Relaxed surfaces of Zn2Sn3O8 (C2/m)

Miller indices refer to the conventional cell with roughly a = 10.3 Å, b = 6.4 Å, c = 5.5 Å, beta = 111.9°. A slab's termination, or an adsorbate's site, needn't be the most stable one. Unless it was free, the lattice is the bulk crystal's, which may come from another functional.

A (100) slab (24 O, 9 Sn and 6 Zn atoms), relaxed in r2SCAN:
39
Lattice="5.3996 0 0 0 6.3151 0 0 0 26.8981" pbc="T T F"
O 1.613 0 7.536
Zn 3.534 0 7.48
O 4.454 1.676 7.622
O 4.454 4.639 7.622
O 1.681 3.158 7.705
Sn 0.817 1.527 8.67
Sn 3.49 3.158 8.703
Sn 0.817 4.788 8.67
O 2.577 1.617 9.737
O 2.577 4.698 9.737
O 5.362 0 9.753
O 5.307 3.158 9.8
Zn 3.469 0 10.383
Zn 0.054 3.158 11.813
O 3.532 3.158 12.334
O 3.571 0 12.375
O 0.95 1.495 12.404
O 0.95 4.82 12.404
Sn 0 0 13.449
Sn 2.7 1.66 13.449
Sn 2.7 4.655 13.449
O 1.828 0 14.523
O 4.45 1.495 14.494
O 4.45 4.82 14.494
O 1.868 3.158 14.564
Zn 5.346 3.158 15.085
Zn 1.93 0 16.515
O 0.037 0 17.145
O 0.092 3.158 17.098
O 2.823 1.617 17.161
O 2.823 4.698 17.161
Sn 4.583 1.527 18.228
Sn 1.91 3.158 18.195
Sn 4.583 4.788 18.228
O 3.719 3.158 19.193
O 0.946 1.676 19.276
O 0.946 4.639 19.276
Zn 1.866 0 19.418
O 3.786 0 19.362
